Relaxed structures: Immm Ti3B4(001) on Fm-3m Cu(111)

4 cells of Ti3B4(001) on 7 of Cu(111), with [210] along [2-31]; the film is strained by +2.6% and −4.7% in the plane and −0.1% along its normal. The learned potential PET-MAD placed the film on the substrate, for up to three pairs of terminations. DFT then relaxed up to 6 Å on each side of the interface, with the rest of the substrate held and the rest of the film rigid, and the same atoms of each slab alone.

The interface (32 B, 42 Cu and 24 Ti atoms), relaxed in r2SCAN+rVV10:
98
Lattice="-1.262 6.5574 0 -5.0479 -4.3716 0 0 0 38.4" pbc="T T F"
Cu -5.047 -1.462 7.101
Cu -2.523 -1.462 7.101
Cu -3.785 0.724 7.101
Cu -1.261 0.724 7.101
Cu -5.047 2.91 7.101
Cu -2.523 2.91 7.101
Cu -1.261 5.095 7.101
Cu -5.048 -2.92 9.129
Cu -3.786 -0.734 9.129
Cu -1.262 -0.734 9.129
Cu -5.048 1.452 9.129
Cu -2.524 1.452 9.129
Cu -3.786 3.638 9.129
Cu -1.262 3.638 9.129
Cu -3.781 -2.184 11.162
Cu -5.043 0.002 11.162
Cu -2.519 0.002 11.162
Cu -6.305 2.188 11.162
Cu -3.781 2.188 11.162
Cu -1.257 2.188 11.162
Cu -2.519 4.374 11.162
Cu -2.535 -1.468 13.179
Cu -5.048 -1.436 13.205
Cu -1.281 0.735 13.188
Cu -3.761 0.752 13.227
Cu -5.049 2.902 13.198
Cu -1.246 5.091 13.231
Cu -2.496 2.917 13.259
Cu -5.089 -2.916 15.157
Cu -3.786 -0.704 15.219
Cu -1.299 -0.739 15.161
Cu -3.792 3.627 15.222
Cu -4.996 1.435 15.286
Cu -2.499 1.489 15.406
Cu -1.195 3.632 15.397
Cu -3.92 -2.171 17.111
Cu -0.055 0 17.08
Cu -2.565 4.427 17.209
Cu -2.613 -0.079 17.314
Cu -3.863 2.325 17.491
Cu -5.136 0.067 17.834
Cu -1.285 2.053 17.759
Ti -4.052 -1.772 19.545
Ti -1.258 6.435 19.527
Ti -3.134 0.961 19.581
Ti -2.223 3.71 19.571
B -2.035 -0.943 20.333
B -5.192 0.145 20.267
B -1.088 1.795 20.276
B -4.246 2.874 20.314
B -1.556 0.428 21.194
B -4.725 1.508 21.188
B -0.613 3.155 21.18
B -3.774 4.244 21.208
Ti -4.56 -3.131 22.059
Ti -3.613 -0.399 22.063
Ti -2.667 2.333 22.063
Ti -1.721 5.066 22.062
B -1.559 0.424 22.961
B -4.72 1.512 22.956
B -0.615 3.154 22.951
B -3.773 4.245 22.968
B -2.035 -0.944 23.897
B -5.192 0.147 23.892
B -1.087 1.789 23.893
B -4.247 2.878 23.896
Ti -4.087 -1.765 24.595
Ti -3.14 0.968 24.595
Ti -2.193 3.7 24.595
Ti -1.247 6.432 24.595
Ti -2.037 -0.945 26.394
Ti -5.192 0.147 26.394
Ti -1.091 1.787 26.394
Ti -4.245 2.88 26.394
B -4.088 -1.764 27.09
B -3.141 0.968 27.09
B -2.195 3.7 27.09
B -1.248 6.432 27.09
B -4.56 -3.13 28.015
B -3.614 -0.398 28.015
B -2.667 2.334 28.015
B -1.721 5.066 28.015
Ti -1.563 0.422 28.911
Ti -4.718 1.514 28.911
Ti -0.616 3.154 28.911
Ti -3.771 4.247 28.911
B -4.559 -3.13 29.775
B -3.613 -0.398 29.775
B -2.666 2.335 29.775
B -1.72 5.067 29.775
B -4.088 -1.763 30.704
B -3.141 0.969 30.704
B -2.195 3.702 30.704
B -1.249 6.434 30.704
Ti -2.037 -0.944 31.361
Ti -5.192 0.149 31.361
Ti -1.09 1.789 31.361
Ti -4.245 2.882 31.361

The strained slab of Immm Ti3B4(001) alone (32 B and 24 Ti atoms), relaxed in r2SCAN+rVV10:
56
Lattice="-1.262 6.5574 0 -5.0479 -4.3716 0 0 0 25.6" pbc="T T F"
Ti -4.08 -1.768 6.914
Ti -3.134 0.965 6.914
Ti -2.187 3.697 6.914
Ti -1.241 6.429 6.914
B -2.029 -0.948 7.597
B -5.184 0.145 7.597
B -1.083 1.784 7.597
B -4.238 2.877 7.597
B -1.557 0.418 8.509
B -4.712 1.511 8.509
B -0.61 3.151 8.509
B -3.765 4.244 8.509
Ti -4.554 -3.134 9.378
Ti -3.607 -0.401 9.378
Ti -2.661 2.331 9.378
Ti -1.714 5.063 9.378
B -1.556 0.418 10.277
B -4.711 1.511 10.277
B -0.61 3.151 10.277
B -3.765 4.243 10.277
B -2.03 -0.948 11.214
B -5.184 0.145 11.214
B -1.083 1.785 11.214
B -4.238 2.877 11.214
Ti -4.08 -1.767 11.899
Ti -3.134 0.965 11.899
Ti -2.187 3.697 11.899
Ti -1.241 6.429 11.899
Ti -2.031 -0.948 13.698
Ti -5.186 0.144 13.698
Ti -1.084 1.784 13.698
Ti -4.239 2.877 13.698
B -4.081 -1.767 14.394
B -3.135 0.965 14.394
B -2.188 3.697 14.394
B -1.242 6.43 14.394
B -4.554 -3.133 15.319
B -3.607 -0.401 15.319
B -2.661 2.331 15.319
B -1.714 5.063 15.319
Ti -1.557 0.419 16.215
Ti -4.712 1.512 16.215
Ti -0.61 3.151 16.215
Ti -3.765 4.244 16.215
B -4.553 -3.133 17.079
B -3.607 -0.4 17.079
B -2.66 2.332 17.079
B -1.714 5.064 17.079
B -4.082 -1.766 18.008
B -3.135 0.967 18.008
B -2.189 3.699 18.008
B -1.242 6.431 18.008
Ti -2.03 -0.946 18.665
Ti -5.185 0.146 18.665
Ti -1.084 1.786 18.665
Ti -4.239 2.879 18.665
